Relaxed crystal structures

NbTe2 (Cmc21), relaxed in optB86b-vdW:
{"group": "Cmc2_1", "cell": {"a": 3.62, "b": 19.372, "c": 13.615}, "sites": [["Nb", "4a", 0, 0.8904, 0.25], ["Nb", "4a", 0, 0.2506, 0.2575], ["Nb", "4a", 0, 0.5336, 0.2467], ["Te", "4a", 0, 0.9977, 0.1037], ["Te", "4a", 0, 0.7856, 0.4015], ["Te", "4a", 0, 0.1169, 0.3567], ["Te", "4a", 0, 0.6675, 0.1468], ["Te", "4a", 0, 0.3398, 0.106], ["Te", "4a", 0, 0.4422, 0.3933]]}

TaTe2 (Cmc21), relaxed in optB86b-vdW:
{"group": "Cmc2_1", "cell": {"a": 3.622, "b": 19.281, "c": 13.686}, "sites": [["Ta", "4a", 0, 0.8903, 0.25], ["Ta", "4a", 0, 0.2504, 0.2568], ["Ta", "4a", 0, 0.5344, 0.2468], ["Te", "4a", 0, 0.9983, 0.1048], ["Te", "4a", 0, 0.7851, 0.4002], ["Te", "4a", 0, 0.1168, 0.3567], ["Te", "4a", 0, 0.6682, 0.1463], ["Te", "4a", 0, 0.3401, 0.1065], ["Te", "4a", 0, 0.4425, 0.3923]]}

TaTe2 (R-3c), relaxed in optB86b-vdW:
{"group": "R-3c", "cell": {"a": 9.702, "c": 43.502}, "sites": [["Ta", "6b", 0, 0, 0], ["Ta", "36f", 0.389, 0.2732, 0.0002], ["Te", "36f", 0.8178, 0.7653, 0.0459], ["Te", "36f", 0.3803, 0.4829, 0.0405], ["Te", "12c", 0, 0, 0.2989]]}

TaMoTe (P4/nmm), relaxed in optB86b-vdW:
{"group": "P4/nmm", "origin": 2, "cell": {"a": 3.371, "c": 10.906}, "sites": [["Mo", "2c", 0.25, 0.25, 0.0699], ["Ta", "2c", 0.25, 0.25, 0.7984], ["Te", "2c", 0.25, 0.25, 0.3522]]}

HfNb2Te9 (P21/m), relaxed in optB86b-vdW:
{"group": "P2_1/m", "cell": {"a": 5.923, "b": 11.238, "c": 10.048, "beta": 97.7}, "sites": [["Hf", "2e", 0.2894, 0.25, 0.6708], ["Nb", "4f", 0.2884, 0.5865, 0.6678], ["Te", "2e", 0.2381, 0.75, 0.4482], ["Te", "4f", 0.2383, 0.4185, 0.4487], ["Te", "2e", 0.5695, 0.75, 0.8323], ["Te", "2e", 0.0841, 0.75, 0.8347], ["Te", "4f", 0.5711, 0.4211, 0.8357], ["Te", "4f", 0.0836, 0.4209, 0.8368]]}

HfNb2Te9 (P21/m), relaxed in r2SCAN+rVV10:
{"group": "P2_1/m", "cell": {"a": 5.907, "b": 11.348, "c": 10.123, "beta": 97.74}, "sites": [["Hf", "2e", 0.2899, 0.25, 0.6699], ["Nb", "4f", 0.2889, 0.5864, 0.6666], ["Te", "2e", 0.2385, 0.75, 0.4507], ["Te", "4f", 0.2387, 0.4184, 0.4513], ["Te", "2e", 0.5688, 0.75, 0.8289], ["Te", "2e", 0.0857, 0.75, 0.8312], ["Te", "4f", 0.5704, 0.4212, 0.8324], ["Te", "4f", 0.0853, 0.421, 0.8335]]}

PaTe3 (P21/m), relaxed in optB86b-vdW:
{"group": "P2_1/m", "cell": {"a": 6.14, "b": 4.168, "c": 10.021, "beta": 98.8}, "sites": [["Pa", "2e", 0.2931, 0.25, 0.6726], ["Te", "2e", 0.2349, 0.75, 0.4403], ["Te", "2e", 0.5871, 0.75, 0.8376], ["Te", "2e", 0.083, 0.75, 0.8395]]}

ThPa2Te9 (P21/c), relaxed in optB86b-vdW:
{"group": "P2_1/c", "cell": {"a": 10.429, "b": 7.484, "c": 22.49, "beta": 112.87}, "sites": [["Th", "4e", 0.0715, 0.7509, 0.0851], ["Pa", "4e", 0.4019, 0.0841, 0.0822], ["Pa", "4e", 0.7354, 0.4154, 0.0813], ["Te", "4e", 0.1484, 0.9176, 0.9716], ["Te", "4e", 0.476, 0.2489, 0.9719], ["Te", "4e", 0.8045, 0.5837, 0.9713], ["Te", "4e", 0.2275, 0.09, 0.1663], ["Te", "4e", 0.5519, 0.4169, 0.1595], ["Te", "4e", 0.8784, 0.7408, 0.1649], ["Te", "4e", 0.3984, 0.7597, 0.1658], ["Te", "4e", 0.7181, 0.0845, 0.1624], ["Te", "4e", 0.049, 0.4083, 0.1627]]}

ThPa2Te9 (P-1), relaxed in optB86b-vdW:
{"group": "P-1", "cell": {"a": 10.452, "b": 7.441, "c": 10.134, "alpha": 97.07, "beta": 84.93, "gamma": 91.1}, "sites": [["Th", "2i", 0.9854, 0.7788, 0.1755], ["Pa", "2i", 0.3186, 0.1129, 0.1693], ["Pa", "2i", 0.6533, 0.4433, 0.1693], ["Te", "2i", 0.1774, 0.9072, 0.9399], ["Te", "2i", 0.5051, 0.24, 0.9412], ["Te", "2i", 0.8327, 0.5727, 0.9396], ["Te", "2i", 0.06, 0.1483, 0.3414], ["Te", "2i", 0.3913, 0.4729, 0.3337], ["Te", "2i", 0.7122, 0.7989, 0.3394], ["Te", "2i", 0.2301, 0.8162, 0.3425], ["Te", "2i", 0.5528, 0.1389, 0.3365], ["Te", "2i", 0.8825, 0.4648, 0.3426]]}

ThPa2Te9 (Pbcn), relaxed in optB86b-vdW:
{"group": "Pbcn", "cell": {"a": 10.428, "b": 20.726, "c": 7.486}, "sites": [["Th", "4c", 0, 0.9151, 0.25], ["Pa", "8d", 0.3329, 0.0817, 0.0838], ["Te", "8d", 0.172, 0.9714, 0.9169], ["Te", "4c", 0, 0.4719, 0.25], ["Te", "8d", 0.087, 0.1641, 0.091], ["Te", "8d", 0.418, 0.1607, 0.4157], ["Te", "8d", 0.2595, 0.1657, 0.7597]]}
